Relaxed surfaces of Mg2PtSn2O8 (C2/m)

Miller indices refer to the conventional cell with roughly a = 10.0 Å, b = 6.2 Å, c = 5.3 Å, beta = 102.0°. A slab's termination, or an adsorbate's site, needn't be the most stable one. Unless it was free, the lattice is the bulk crystal's, which may come from another functional.

A (100) slab (6 Mg, 24 O, 3 Pt and 6 Sn atoms), relaxed in r2SCAN:
39
Lattice="5.3498 0 0 0 6.1171 0 0 0 27.8816" pbc="T T F"
Mg 2.037 0 7.762
O 3.926 0 8.023
O 1.103 1.651 8.031
O 1.103 4.466 8.031
O 3.775 3.059 8.132
Pt 2.035 3.059 9.117
Sn 4.725 1.504 9.154
Sn 4.725 4.613 9.154
O 0.211 0 10.225
O 0.337 3.059 10.178
O 2.962 1.661 10.296
O 2.962 4.456 10.296
Mg 1.94 0 11.158
Mg 2.747 3.059 11.934
O 1.741 1.367 12.755
O 1.741 4.75 12.755
O 4.395 0 12.931
O 4.48 3.059 12.884
Pt 2.675 0 13.941
Sn 0 1.571 13.941
Sn 0 4.546 13.941
O 0.955 0 14.95
O 0.869 3.059 14.998
O 3.609 1.367 15.126
O 3.609 4.75 15.126
Mg 2.603 3.059 15.947
Mg 3.41 0 16.724
O 2.388 1.661 17.585
O 2.388 4.456 17.585
O 5.138 0 17.657
O 5.013 3.059 17.703
Sn 0.625 1.504 18.728
Sn 0.625 4.613 18.728
Pt 3.315 3.059 18.765
O 1.575 3.059 19.75
O 1.424 0 19.859
O 4.247 1.651 19.851
O 4.247 4.466 19.851
Mg 3.313 0 20.119
